Relaxed surfaces of La2Nb2O7 (Fd-3m)

Miller indices refer to the conventional cell with roughly a = 10.7 Å. A slab's termination, or an adsorbate's site, needn't be the most stable one. Unless it was free, the lattice is the bulk crystal's, which may come from another functional.

A (111) slab (8 La, 8 Nb and 28 O atoms, net moment 1.2 μB), relaxed in r2SCAN with the first 18 atoms held:
44
Lattice="7.5401 0 0 -3.7637 6.5336 0 0 0 26.4221" pbc="T T F"
O 1.885 0.725 11.42
O -0.318 4.542 11.425
O 4.089 4.538 11.42
Nb 0 0 11.932
Nb 3.77 0 11.932
Nb -1.882 3.267 11.932
La 1.888 3.267 11.932
O -0.313 1.995 12.444
O 4.095 1.991 12.439
O 1.891 5.809 12.444
O -1.879 3.63 13.983
O -3.439 6.346 13.978
O -0.307 6.35 13.983
O 1.891 3.265 14.241
La 0.006 2.175 15.011
La 3.776 2.175 15.011
Nb -1.876 5.442 15.011
La 1.895 5.442 15.011
O -0.351 1.976 7.967
O 4.127 1.973 7.978
O 1.889 5.851 7.967
O -1.879 5.444 8.153
Nb 5.662 1.086 8.666
La 1.884 1.052 8.896
La -0.029 4.375 8.896
La 3.805 4.376 8.896
O 1.887 3.267 9.607
O 4.162 0.22 10.019
O 7.16 0.22 10.003
O 5.663 2.818 10.019
O -0.125 4.431 15.767
O 1.803 0.895 15.881
O 3.901 4.524 15.881
O 5.676 1.078 16.007
O 0.207 2.524 17.628
O 1.692 5.095 17.628
O 3.55 2.306 17.685
Nb -0.158 4.45 17.72
Nb 2.143 0.671 17.797
Nb 4.265 4.342 17.797
La 5.76 1.029 18.236
O -3.334 6.285 18.376
O -1.795 3.753 18.846
O -0.371 6.216 18.846

A (331) slab (20 La, 20 Nb and 70 O atoms, net moment 0.1 μB), relaxed in r2SCAN with the first 48 atoms held:
110
Lattice="7.5401 0 0 3.7637 16.4464 0 0 0 29.707" pbc="T T F"
O 5.649 5.195 12.101
O 3.444 13.055 12.511
O 7.852 13.057 12.517
O 1.879 2.598 12.713
O 5.649 2.163 12.815
La 3.764 0.864 13.121
La 7.534 0.864 13.121
O 4.077 7.717 13.12
O 7.209 7.715 13.113
Nb 5.646 9.087 13.121
La 9.416 9.087 13.121
O 4.082 10.46 13.129
O 7.214 10.458 13.122
O 5.642 16.012 13.427
O 9.412 15.577 13.529
O 3.439 5.118 13.725
O 7.847 5.12 13.731
O 5.642 12.98 14.141
Nb 1.876 3.893 14.344
La 5.646 3.893 14.344
Nb 3.757 12.117 14.344
Nb 7.527 12.117 14.344
O 9.412 11.253 14.548
O 3.444 2.667 14.957
O 7.852 2.669 14.964
O 5.642 8.656 15.159
O 9.412 8.221 15.262
O 4.082 0.072 15.575
O 7.214 0.07 15.569
La 3.757 6.923 15.568
La 7.527 6.923 15.568
O 3.433 13.773 15.56
O 7.84 13.775 15.566
La 5.639 15.146 15.568
Nb 9.409 15.146 15.568
O 5.642 5.624 15.873
O 1.872 5.189 15.976
O 4.07 11.178 16.178
O 7.203 11.176 16.172
O 5.642 2.592 16.587
Nb 3.757 1.728 16.791
Nb 7.527 1.728 16.791
Nb 5.639 9.952 16.791
La 9.409 9.952 16.791
O 1.872 0.865 16.994
O 4.076 8.727 17.41
O 7.208 8.725 17.404
O 9.406 14.714 17.606
O 1.872 6.536 7.982
O 5.647 6.997 8.013
La 3.755 5.302 8.509
La 7.536 5.3 8.51
O 5.647 3.999 8.598
O 1.873 3.627 8.797
O 7.192 9.44 8.919
O 4.098 9.451 8.905
La 9.423 8.345 9.31
Nb 5.639 8.405 9.279
O 4.128 7.068 10.21
O 7.139 7.055 10.229
O 5.647 12.54 10.375
O 9.415 12.956 10.355
Nb 1.879 2.908 10.572
La 5.643 2.961 10.607
O 3.428 1.847 10.661
O 7.866 1.852 10.663
La 3.77 11.339 10.743
La 7.522 11.337 10.742
O 3.372 4.52 10.815
O 7.933 4.525 10.827
O 9.418 9.931 10.974
O 5.64 9.395 11.162
O 7.891 15.418 11.334
O 10.937 15.42 11.337
Nb 9.414 14.37 11.674
O 1.867 6.76 11.825
La 5.645 14.272 11.842
Nb 3.793 6.106 11.911
Nb 7.502 6.106 11.908
O 5.636 14.418 17.834
O 3.375 3.456 17.897
O 7.949 3.458 17.911
Nb 1.9 4.733 17.858
O 3.477 6.117 17.978
O 7.76 6.15 17.99
La 3.742 12.939 17.963
La 7.505 12.917 17.965
La 5.629 4.747 18.09
O 5.614 11.308 18.316
O 9.398 11.563 18.486
O 7.187 0.893 18.655
O 4.024 0.952 18.699
Nb 9.341 16.233 18.846
O 9.436 8.549 19.117
Nb 7.263 7.888 19.161
Nb 3.945 7.966 19.231
La 5.603 16.129 19.335
O 5.624 6.793 19.5
O 7.945 15.109 19.909
O 10.898 15.064 19.883
Nb 5.58 10.17 20.13
La 9.408 10.507 20.614
O 7.163 11.671 20.616
O 7.221 9.014 20.712
O 4.109 11.651 20.677
O 4.022 9.006 20.849
Nb 3.757 13.528 21.015
Nb 7.514 13.519 21.015
O 5.645 14.208 21.033
O 9.403 13.021 21.357
